Relaxed structures from a DFT study of interstitial H near the interface of amorphous Al2O3 on amorphous InGaZnO4

They can include metastable forms and reference structures, such as a clean host or a free molecule. Learned potentials proposed many of the starting structures, and made any amorphous part.

A periodic cell (Al52Ga20HIn20O158Zn20, charge +1), relaxed in r2SCAN:
271
Lattice="11 0 0 0 11 0 0 0 25.6374" pbc="T T T"
Ga 8.3 3.729 0.236
O 7.688 9.541 0.201
O 0.287 9.907 0.234
In 2.611 3.924 0.513
Zn 3.596 0.481 0.641
O 5.757 7.265 0.717
Zn 7.609 0.439 0.786
O 5.875 3.221 1.145
O 9.088 5.217 1.067
Ga 5.72 5.337 1.052
In 0.028 6.106 1.137
In 3.618 7.538 1.101
O 1.42 7.719 1.135
In 9.466 9.007 1.06
O 3.871 5.405 1.321
O 8.983 2.535 1.548
O 3.132 2.15 1.645
Zn 10.904 2.87 1.588
O 0.434 0.962 1.72
O 3.372 9.815 1.694
Zn 1.479 9.649 1.82
O 5.907 0.334 1.904
O 0.925 4.39 2.16
Ga 5.777 2.097 2.525
O 9.65 7.462 2.525
O 8.793 10.603 2.454
H 6.148 10.643 2.562
O 6.416 5.569 2.861
Zn 8.453 5.742 2.851
Ga 10.4 0.302 3.058
O 4.302 7.661 3.17
Ga 2.816 1.939 3.426
Zn 8.79 2.832 3.466
O 0.361 9.671 3.463
O 1.091 6.628 3.682
In 4.115 9.761 3.679
O 7.105 1.95 3.808
O 4.588 2.575 3.876
Zn 4.999 4.677 3.972
Ga 1.289 4.765 3.962
Ga 10.762 7.872 3.951
O 6.181 9.588 4.023
O 9.249 4.52 4.202
In 6.132 7.417 4.219
O 2.823 0.303 4.255
O 1.57 2.886 4.343
O 9.941 1.423 4.419
Zn 2.906 6.989 4.359
In 7.726 0.009 4.495
O 3.18 5.058 4.546
O 7.949 6.982 5.061
Zn 1.47 10.048 5.052
O 2.918 8.742 5.21
Ga 5.694 2.345 5.501
O 6.155 4.159 5.501
Zn 0.035 2.681 5.636
O 10.735 8.048 5.747
O 0.766 4.769 5.854
In 8.227 5.011 5.919
O 8.942 10.117 5.882
O 5.093 6.809 6.028
O 6.646 0.901 6.099
In 2.712 3.906 6.328
O 4.103 2.223 6.546
Zn 0.31 6.419 6.698
In 8.755 8.189 6.729
O 0.966 10.623 6.814
In 3.938 8.19 7.008
Zn 2.756 0.791 7.051
O 9.693 2.455 7.125
In 9.947 0.336 7.248
O 1.437 2.402 7.155
Zn 5.603 5.33 7.328
O 9.429 6.214 7.362
O 4.202 10.289 7.357
O 1.828 7.494 7.613
O 7.414 4.418 7.759
O 6.99 8.754 7.803
In 6.361 10.794 7.83
O 3.937 4.445 7.94
Ga 0.908 9.09 7.875
In 8.008 2.55 8.544
Ga 4.321 2.668 8.505
O 10.164 8.894 8.464
O 8.326 0.334 8.582
O 5.998 1.881 8.653
In 0.214 3.039 8.765
Zn 8.511 5.516 9
O 3.274 1.103 9.067
O 4.204 8.249 9.115
O 5.888 6.044 9.231
O 10.842 0.972 9.314
Ga 3.85 10.142 9.285
O 1.945 9.657 9.361
O 9.432 3.836 9.627
Zn 2.237 7.51 9.613
In 6.311 8.085 9.669
O 5.625 10.398 9.935
Zn 1.572 0.475 9.97
O 1.629 3.894 9.992
Ga 9.965 7.948 10.095
O 8.299 7.077 10.195
O 4.468 3.375 10.348
Ga 4.681 5.24 10.345
O 0.444 6.928 10.386
In 9.284 0.236 10.561
Zn 5.943 1.417 10.579
O 7.874 1.802 10.707
O 3.171 6.334 10.792
Ga 2.811 2.991 11.17
O 9.733 9.361 11.303
O 2.063 1.376 11.566
In 1.185 5.335 11.616
In 9.134 3.098 11.708
O 3.421 9.331 11.775
O 5.41 5.886 12.002
Zn 7.483 6.389 11.989
Ga 4.227 7.476 11.967
O 5.933 8.416 11.976
O 5.141 1.224 12.282
O 10.965 3.667 12.288
Zn 5.068 10.303 12.29
O 10.062 1.021 12.467
O 8.107 4.687 12.471
O 2.794 4.173 12.553
Ga 0.872 1.242 12.936
Ga 9.815 8.93 13.117
O 8.313 7.782 13.251
Ga 2.306 9.121 13.268
Zn 4.325 4.85 13.434
O 0.558 8.283 13.396
O 3.248 7.359 13.489
O 0.554 5.63 13.634
Ga 5.944 2.023 13.687
O 7.81 2.211 13.748
Ga 6.7 8.462 13.811
O 1.516 10.757 13.82
O 5.87 3.829 14.007
O 6.277 10.223 14.047
Al 0.05 4.008 14.096
Al 7.721 4.103 14.09
O 0.794 2.387 14.329
Al 0.644 7.005 14.643
O 9.526 10.003 14.576
In 9.31 1.118 14.79
O 9.406 3.83 14.856
O 7.441 5.619 15.056
O 3.111 9.263 15.058
O 5.718 7.636 15.227
O 4.12 5.713 15.318
Al 3.638 7.537 15.308
O 5.336 1.469 15.38
O 10.205 7.287 15.607
Al 1.933 10.471 15.569
O 1.975 6.795 15.729
Al 6.195 10.948 15.666
O 3.058 3.402 15.762
Al 5.808 5.739 15.844
O 0.677 4.268 15.984
Al 2.454 5.06 16.049
Al 8.643 6.53 16.04
Al 1.384 2.518 16.054
Al 9.83 9.031 16.08
O 7.838 0.337 16.217
O 2.238 1.008 16.273
O 8.172 8.29 16.321
O 0.486 9.704 16.334
Al 4.591 2.789 16.386
O 10.503 1.896 16.496
Al 9.779 3.592 16.677
O 5.726 4.14 16.774
O 5.532 9.774 16.786
Al 6.515 8.252 16.94
O 8.054 2.848 17.24
O 8.924 5.183 17.189
O 3.954 7.692 17.271
O 6.643 6.428 17.378
Al 7.262 4.369 17.629
O 2.745 10.2 17.701
Al 7.895 1.185 17.772
O 2.516 5.224 17.821
Al 4.193 9.335 17.844
O 4.281 1.97 17.903
O 1.535 2.608 18.023
Al 1.005 9.622 18.045
Al 2.634 1.077 18.119
Al 2.725 6.895 18.306
O 10.323 3.549 18.485
O 1.373 7.983 18.528
O 10.18 9.132 18.494
O 6.476 0.569 18.626
Al 10.882 1.818 18.63
Al 1.167 4.325 18.645
O 6.758 8.541 18.711
O 0.868 0.235 18.809
O 9.316 0.851 18.758
O 0.135 5.778 18.874
Al 9.466 5.089 19.198
Al 7.215 6.828 19.154
Al 10.708 7.475 19.248
O 7.474 4.791 19.334
O 8.957 6.877 19.313
Al 5.111 1.562 19.446
O 4.563 9.379 19.628
Al 9.489 10.327 19.631
Al 6.389 10.013 19.784
O 3.331 0.933 19.873
O 3.455 6.775 19.92
O 1.904 4.261 20.33
O 0.466 1.946 20.431
O 5.977 2.858 20.42
O 5.955 6.437 20.352
O 8.006 10.201 20.496
Al 0.996 0.226 20.698
Al 4.845 7.804 20.735
Al 6.155 4.672 20.79
O 2.091 9.779 20.835
O 5.575 0.406 20.858
O 9.785 4.747 20.923
Al 3.769 10.522 20.923
Al 2.956 5.513 21.043
O 0.123 7.514 20.979
O 10.466 10.387 21.057
Al 1.328 3.015 21.469
O 6.201 8.828 21.464
O 4.386 4.633 21.635
Al 6.593 1.716 21.781
Al 0.064 5.815 21.793
Al 1.687 8.192 21.755
O 3.624 8.223 22.02
O 1.825 6.301 22.143
Al 7.609 9.649 22.126
O 8.274 2.381 22.181
O 7.203 4.906 22.302
Al 8.883 4.229 22.365
O 1.025 0.492 22.52
O 2.72 2.478 22.506
O 0.455 3.995 22.617
O 3.89 10.929 22.726
Al 10.633 10.25 22.843
Al 4.154 3.429 22.915
O 7.021 0.156 22.987
O 9.083 9.095 22.97
O 5.643 2.49 23.094
O 9.796 5.962 23.076
Al 2.506 0.86 23.3
O 0.793 8.872 23.266
Al 4.183 7.938 23.648
Al 6.614 5.807 23.723
O 5.048 6.46 23.675
Al 5.375 10.854 23.73
Al 8.702 1.713 23.775
Al 9.302 7.486 23.753
O 9.999 0.535 24.161
O 9.329 3.542 24.16
O 7.61 7.213 24.223
Al 0.123 3.931 24.308
O 5.402 9.156 24.257
O 4.078 3.538 24.683
O 2.872 8.101 24.793
O 2.151 0.514 24.957
Al 5.677 2.605 24.995
Al 1.08 8.404 24.996
O 5.077 0.894 25.104
O 7.516 1.959 25.108
O 6.748 4.679 25.127
O 1.056 5.122 25.198
O 10.32 7.637 25.215
Al 6.607 8.3 25.234
O 0.566 2.566 25.334
Al 0.454 0.738 25.47

A periodic cell (Al52Ga20HIn20O158Zn20, charge +1), relaxed in r2SCAN:
271
Lattice="11 0 0 0 11 0 0 0 25.6374" pbc="T T T"
Ga 8.274 3.709 0.216
O 7.713 9.624 0.243
O 0.278 9.902 0.247
In 2.599 3.976 0.512
Zn 3.392 0.554 0.635
O 5.783 7.301 0.701
H 5.582 0.321 1.001
Zn 7.872 0.584 1.019
O 5.864 3.266 1.142
O 9.12 5.117 1.124
Ga 5.736 5.375 1.052
In 3.641 7.563 1.067
O 1.434 7.712 1.116
In 9.467 8.995 1.075
In 0.026 6.104 1.153
O 3.881 5.441 1.283
O 8.921 2.43 1.539
O 3.094 2.209 1.635
Zn 10.872 2.867 1.603
O 3.389 9.845 1.628
O 0.402 0.958 1.726
Zn 1.499 9.618 1.825
O 5.971 0.375 1.917
O 0.918 4.381 2.171
Ga 5.828 2.134 2.52
O 9.68 7.444 2.53
O 8.867 10.569 2.543
O 6.431 5.566 2.86
Zn 8.469 5.719 2.895
Ga 10.476 0.278 3.141
O 4.344 7.682 3.116
Ga 2.863 1.97 3.427
Zn 8.835 2.778 3.502
O 0.435 9.655 3.49
In 4.267 9.805 3.561
O 1.123 6.64 3.661
O 7.146 1.905 3.789
O 4.631 2.594 3.865
Zn 5.031 4.671 3.991
Ga 1.333 4.784 3.96
Ga 10.792 7.875 3.963
O 2.907 0.298 4.152
O 9.279 4.474 4.215
Zn 2.938 7.033 4.303
In 6.132 7.361 4.267
O 6.174 9.472 4.266
O 1.649 2.916 4.373
In 7.652 10.921 4.444
O 10.052 1.448 4.461
O 3.217 5.097 4.537
Zn 1.613 10.08 5.04
O 7.983 6.926 5.056
O 3.021 8.767 5.163
Ga 5.71 2.336 5.514
O 6.2 4.135 5.497
Zn 0.077 2.746 5.649
O 0.797 4.79 5.846
O 10.74 8.031 5.754
O 8.952 10.108 5.827
In 8.268 4.976 5.944
O 6.668 0.895 6.084
O 5.111 6.773 6.065
In 2.747 3.927 6.324
O 4.114 2.226 6.543
Zn 0.328 6.423 6.721
In 8.768 8.184 6.714
O 0.984 10.636 6.778
In 3.969 8.213 6.98
In 9.947 0.378 7.146
Zn 2.755 0.815 7.089
O 9.703 2.501 7.118
O 1.459 2.433 7.169
Zn 5.631 5.332 7.363
O 9.45 6.202 7.38
O 4.209 10.308 7.364
O 1.845 7.518 7.594
O 7.421 4.418 7.779
O 7.01 8.749 7.8
In 6.376 10.789 7.81
O 3.96 4.444 7.948
Ga 0.913 9.112 7.858
O 8.355 0.342 8.53
In 8.02 2.546 8.548
Ga 4.339 2.672 8.515
O 10.176 8.886 8.455
O 6.009 1.874 8.649
In 0.222 3.043 8.776
Zn 8.526 5.513 9.018
O 3.289 1.114 9.084
O 4.218 8.247 9.097
O 10.865 0.972 9.281
O 5.91 6.042 9.266
O 1.956 9.666 9.348
Ga 3.863 10.138 9.28
O 9.438 3.828 9.644
Zn 2.256 7.502 9.588
In 6.322 8.089 9.669
O 5.643 10.387 9.925
Zn 1.581 0.476 9.974
O 1.638 3.898 10
Ga 9.983 7.941 10.084
O 8.314 7.077 10.204
O 4.481 3.378 10.359
Ga 4.694 5.24 10.367
O 0.463 6.922 10.377
In 9.312 0.221 10.512
Zn 5.96 1.39 10.574
O 7.888 1.773 10.693
O 3.182 6.338 10.791
Ga 2.821 2.99 11.173
O 9.741 9.357 11.291
O 2.067 1.378 11.572
In 1.185 5.332 11.618
In 9.131 3.073 11.717
O 3.418 9.332 11.775
O 5.411 5.888 12.028
Zn 7.493 6.383 11.989
Ga 4.226 7.476 11.972
O 5.928 8.418 11.981
O 5.148 1.218 12.277
O 10.962 3.66 12.295
Zn 5.063 10.3 12.297
O 10.063 1.01 12.443
O 8.103 4.673 12.469
O 2.793 4.17 12.56
Ga 0.863 1.245 12.93
Ga 9.809 8.937 13.107
O 8.31 7.783 13.253
Ga 2.299 9.122 13.266
Zn 4.323 4.846 13.441
O 0.549 8.286 13.396
O 3.239 7.362 13.491
O 0.546 5.628 13.634
Ga 5.943 2.015 13.688
O 7.812 2.204 13.748
Ga 6.694 8.457 13.811
O 1.509 10.759 13.816
O 5.866 3.819 14.014
Al 0.038 4.006 14.099
Al 7.713 4.101 14.091
O 6.269 10.217 14.053
O 0.758 2.372 14.341
Al 0.636 7.006 14.639
O 9.517 10.004 14.575
In 9.308 1.115 14.796
O 9.395 3.833 14.865
O 7.429 5.618 15.057
O 3.101 9.264 15.063
O 5.709 7.635 15.233
O 4.11 5.712 15.322
Al 3.626 7.537 15.309
O 5.327 1.466 15.381
O 10.197 7.284 15.606
Al 1.92 10.471 15.564
O 1.964 6.795 15.73
Al 6.184 10.945 15.669
O 3.046 3.4 15.763
Al 5.797 5.741 15.849
O 0.667 4.266 15.985
Al 8.636 6.527 16.036
Al 1.372 2.518 16.059
Al 2.442 5.06 16.052
Al 9.82 9.027 16.075
O 7.827 0.337 16.221
O 2.222 1.005 16.277
O 8.163 8.286 16.323
O 0.475 9.701 16.333
Al 4.579 2.787 16.385
O 10.489 1.897 16.515
Al 9.762 3.595 16.684
O 5.712 4.14 16.778
O 5.523 9.774 16.794
Al 6.506 8.251 16.944
O 8.038 2.85 17.248
O 8.908 5.186 17.195
O 3.942 7.69 17.279
O 6.626 6.427 17.386
Al 7.246 4.371 17.635
O 2.734 10.199 17.709
Al 7.877 1.186 17.775
O 2.502 5.225 17.826
Al 4.181 9.334 17.847
O 4.266 1.968 17.904
O 1.523 2.61 18.026
Al 0.993 9.618 18.044
Al 2.619 1.073 18.122
Al 2.714 6.894 18.317
O 10.308 3.551 18.49
O 1.361 7.982 18.538
O 10.165 9.126 18.491
O 6.459 0.572 18.637
Al 10.863 1.816 18.617
Al 1.151 4.326 18.648
O 6.752 8.543 18.716
O 0.853 0.234 18.803
O 9.298 0.846 18.757
O 0.118 5.777 18.881
Al 9.451 5.086 19.211
Al 7.202 6.828 19.159
O 7.456 4.787 19.343
O 8.942 6.874 19.328
Al 10.694 7.473 19.255
Al 5.087 1.558 19.449
O 4.553 9.377 19.633
Al 9.466 10.32 19.625
Al 6.375 10.012 19.788
O 3.323 0.924 19.878
O 3.441 6.773 19.934
O 1.884 4.267 20.337
O 0.444 1.947 20.422
O 5.943 2.86 20.431
O 5.941 6.439 20.357
O 7.988 10.207 20.505
Al 0.969 0.226 20.686
Al 4.833 7.806 20.741
Al 6.136 4.678 20.799
O 2.071 9.786 20.842
O 5.562 0.4 20.873
O 9.765 4.74 20.938
Al 3.754 10.51 20.938
O 0.11 7.509 20.986
O 10.448 10.375 21.045
Al 2.941 5.511 21.058
Al 1.295 3.02 21.466
O 6.189 8.829 21.474
O 4.37 4.625 21.651
Al 6.563 1.718 21.769
Al 0.049 5.811 21.806
Al 1.672 8.194 21.76
O 3.616 8.26 22.016
Al 7.596 9.65 22.134
O 8.231 2.381 22.172
O 1.815 6.309 22.156
O 7.175 4.909 22.317
Al 8.851 4.219 22.376
O 0.982 0.498 22.504
O 2.691 2.477 22.494
O 0.443 4 22.628
Al 10.61 10.247 22.834
O 3.875 10.946 22.752
Al 4.132 3.408 22.916
O 7.04 0.175 23.014
O 9.075 9.1 22.966
O 5.587 2.407 23.117
O 9.78 5.968 23.085
Al 2.462 0.864 23.273
O 0.773 8.876 23.268
O 5.039 6.492 23.649
Al 4.197 7.983 23.642
Al 6.608 5.849 23.73
Al 8.604 1.646 23.756
Al 9.302 7.496 23.757
Al 5.368 10.899 23.751
O 9.289 3.54 24.146
O 9.952 0.523 24.16
O 7.607 7.258 24.232
Al 0.078 3.926 24.314
O 5.422 9.196 24.263
O 4.059 3.521 24.683
O 2.876 8.139 24.775
O 2.066 0.536 24.916
Al 5.649 2.6 25.025
Al 1.076 8.408 24.995
O 7.466 1.977 25.11
O 6.754 4.729 25.133
O 5.041 0.862 25.205
O 1.03 5.116 25.199
O 10.314 7.629 25.224
Al 6.642 8.373 25.259
O 0.485 2.563 25.351
Al 0.38 0.739 25.471

A periodic cell (Al52Ga20HIn20O158Zn20, charge +1), relaxed in r2SCAN:
271
Lattice="11 0 0 0 11 0 0 0 25.6374" pbc="T T T"
Ga 8.301 3.705 0.18
O 7.712 9.623 0.249
O 0.277 9.896 0.25
In 2.6 3.975 0.519
Zn 3.385 0.553 0.639
O 5.78 7.293 0.702
H 5.581 0.32 1.005
Zn 7.877 0.596 1.048
O 9.115 5.115 1.13
Ga 5.736 5.363 1.06
In 3.64 7.557 1.073
O 1.434 7.705 1.12
In 9.464 8.991 1.082
O 5.839 3.261 1.152
In 0.021 6.096 1.156
O 3.88 5.437 1.291
O 8.913 2.429 1.535
O 3.079 2.205 1.64
Zn 10.869 2.859 1.598
O 3.387 9.843 1.632
O 0.391 0.95 1.724
Zn 1.496 9.615 1.827
O 5.97 0.372 1.922
O 0.91 4.373 2.179
Ga 5.825 2.131 2.527
O 9.677 7.442 2.537
O 8.864 10.564 2.555
O 6.427 5.562 2.867
Zn 8.465 5.71 2.895
Ga 10.476 0.275 3.147
O 4.343 7.68 3.122
Ga 2.858 1.966 3.433
Zn 8.833 2.779 3.497
O 0.435 9.652 3.494
In 4.264 9.803 3.565
O 1.12 6.636 3.668
O 7.145 1.902 3.793
O 4.627 2.588 3.872
Zn 5.027 4.668 3.996
Ga 1.328 4.779 3.965
Ga 10.79 7.871 3.968
O 2.904 0.294 4.158
O 9.275 4.47 4.221
Zn 2.936 7.029 4.308
In 6.131 7.359 4.272
O 6.171 9.47 4.273
O 1.648 2.912 4.383
O 10.048 1.448 4.464
O 3.213 5.093 4.543
In 7.651 10.92 4.454
Zn 1.61 10.075 5.045
O 7.98 6.924 5.066
O 3.019 8.763 5.169
Ga 5.707 2.333 5.521
O 6.195 4.132 5.504
Zn 0.072 2.742 5.654
O 10.739 8.029 5.76
O 8.951 10.106 5.836
O 0.792 4.785 5.852
In 8.265 4.973 5.948
O 6.667 0.894 6.091
O 5.109 6.769 6.07
In 2.743 3.922 6.328
O 4.111 2.221 6.55
Zn 0.326 6.42 6.725
In 8.766 8.181 6.72
O 0.983 10.632 6.785
In 3.967 8.209 6.985
Zn 2.752 0.81 7.095
O 9.701 2.496 7.126
In 9.946 0.373 7.156
O 1.456 2.428 7.176
Zn 5.628 5.327 7.366
O 9.448 6.2 7.386
O 4.208 10.304 7.371
O 1.844 7.513 7.6
O 7.42 4.415 7.784
O 7.008 8.746 7.806
In 6.374 10.786 7.817
Ga 0.911 9.107 7.864
O 3.957 4.44 7.953
O 8.352 0.338 8.539
Ga 4.336 2.668 8.52
O 10.175 8.884 8.463
In 8.018 2.543 8.554
O 6.007 1.871 8.655
In 0.219 3.04 8.781
Zn 8.524 5.51 9.023
O 3.287 1.11 9.09
O 4.216 8.243 9.103
O 10.862 0.969 9.29
O 5.91 6.038 9.269
Ga 3.861 10.133 9.287
O 1.954 9.662 9.355
Zn 2.255 7.497 9.594
O 9.436 3.825 9.65
In 6.321 8.085 9.673
O 5.641 10.383 9.934
Zn 1.58 0.473 9.979
O 1.635 3.896 10.007
Ga 9.982 7.939 10.092
O 8.313 7.074 10.21
O 4.479 3.374 10.364
Ga 4.693 5.237 10.37
O 0.461 6.92 10.386
In 9.309 0.218 10.52
Zn 5.957 1.39 10.578
O 7.886 1.771 10.7
O 3.182 6.333 10.796
Ga 2.819 2.989 11.178
O 9.739 9.354 11.3
O 2.064 1.377 11.576
In 1.184 5.329 11.625
In 9.13 3.071 11.722
O 3.42 9.328 11.778
O 5.411 5.883 12.032
Zn 7.493 6.38 11.995
Ga 4.226 7.472 11.976
O 5.93 8.412 11.986
O 5.147 1.214 12.282
O 10.96 3.655 12.303
Zn 5.067 10.296 12.296
O 10.06 1.007 12.45
O 8.103 4.671 12.477
O 2.791 4.166 12.566
Ga 0.861 1.245 12.933
Ga 9.809 8.935 13.117
O 8.312 7.779 13.262
Ga 2.3 9.119 13.268
Zn 4.323 4.843 13.445
O 0.55 8.283 13.403
O 3.24 7.359 13.495
O 0.544 5.625 13.643
Ga 5.944 2.011 13.691
O 7.812 2.201 13.755
Ga 6.695 8.454 13.816
O 1.51 10.757 13.815
O 5.865 3.815 14.02
Al 0.037 4.003 14.107
Al 7.713 4.098 14.098
O 6.271 10.214 14.057
O 0.752 2.366 14.349
Al 0.636 7.004 14.646
O 9.519 10 14.588
In 9.31 1.112 14.801
O 9.393 3.83 14.874
O 7.428 5.616 15.064
O 3.102 9.263 15.066
O 5.709 7.633 15.239
O 4.11 5.71 15.327
Al 3.627 7.535 15.313
O 5.327 1.463 15.384
O 10.2 7.282 15.616
Al 1.919 10.47 15.561
O 1.966 6.793 15.735
Al 6.185 10.942 15.671
O 3.045 3.397 15.767
Al 5.796 5.74 15.855
O 0.667 4.263 15.992
Al 8.639 6.524 16.04
Al 1.371 2.514 16.065
Al 2.443 5.058 16.056
Al 9.823 9.023 16.092
O 7.825 0.336 16.228
O 2.221 1 16.281
O 8.163 8.281 16.33
O 0.481 9.699 16.336
Al 4.581 2.785 16.386
O 10.487 1.894 16.524
Al 9.761 3.593 16.692
O 5.712 4.138 16.783
O 5.525 9.773 16.799
Al 6.507 8.248 16.949
O 8.907 5.183 17.202
O 8.036 2.848 17.259
O 3.945 7.689 17.285
O 6.623 6.425 17.393
Al 7.245 4.372 17.641
O 2.739 10.197 17.72
Al 7.876 1.184 17.781
O 2.502 5.222 17.83
O 4.266 1.964 17.902
Al 4.186 9.333 17.854
O 1.524 2.604 18.032
Al 0.999 9.615 18.045
Al 2.621 1.069 18.124
Al 2.717 6.891 18.32
O 10.307 3.547 18.497
O 1.362 7.976 18.535
O 10.162 9.121 18.481
O 6.458 0.569 18.647
Al 10.863 1.811 18.62
Al 1.153 4.321 18.653
O 6.755 8.543 18.722
O 0.852 0.229 18.808
O 9.296 0.841 18.764
O 0.117 5.769 18.892
Al 9.45 5.078 19.228
Al 7.206 6.827 19.163
O 7.455 4.791 19.349
O 8.945 6.871 19.337
Al 10.697 7.467 19.255
Al 5.083 1.554 19.447
O 4.56 9.381 19.642
Al 9.468 10.311 19.624
Al 6.38 10.012 19.796
O 3.337 0.917 19.881
O 3.445 6.772 19.938
O 1.889 4.26 20.339
O 0.445 1.942 20.427
O 5.934 2.874 20.415
O 5.945 6.446 20.365
O 7.993 10.198 20.511
Al 0.965 0.221 20.692
Al 4.832 7.806 20.748
Al 6.136 4.689 20.803
O 2.07 9.784 20.843
O 5.581 0.409 20.893
Al 3.751 10.502 20.947
O 9.758 4.719 20.952
O 0.118 7.51 20.98
O 10.449 10.363 21.045
Al 2.942 5.507 21.06
Al 1.292 3.02 21.471
O 6.186 8.834 21.485
Al 6.547 1.756 21.742
O 4.371 4.621 21.656
Al 0.048 5.81 21.808
Al 1.673 8.188 21.762
O 3.618 8.267 22.02
Al 7.606 9.626 22.134
O 8.215 2.356 22.195
O 1.819 6.309 22.155
O 7.171 4.895 22.323
Al 8.85 4.196 22.403
O 0.979 0.487 22.51
O 2.689 2.468 22.493
O 0.456 4.007 22.633
Al 10.616 10.229 22.834
O 3.877 10.944 22.756
Al 4.126 3.402 22.918
O 9.079 9.085 22.964
O 7.085 0.16 23.059
O 5.578 2.388 23.115
O 9.789 5.993 23.07
Al 2.459 0.859 23.278
O 0.778 8.866 23.272
O 5.044 6.496 23.642
Al 4.199 7.984 23.645
Al 8.472 1.448 23.719
Al 6.607 5.84 23.736
Al 9.302 7.492 23.767
Al 5.367 10.903 23.76
O 9.927 0.481 24.151
O 9.289 3.623 24.155
O 7.607 7.25 24.242
Al 0.07 3.925 24.316
O 5.427 9.199 24.265
O 4.057 3.52 24.683
O 2.878 8.136 24.781
O 2.058 0.533 24.92
Al 5.648 2.609 25.036
Al 1.077 8.4 25.002
O 7.462 1.967 25.109
O 6.739 4.709 25.134
O 5.037 0.865 25.21
O 1.034 5.104 25.208
O 10.313 7.625 25.234
O 0.46 2.549 25.344
Al 6.642 8.368 25.265
Al 0.365 0.731 25.466
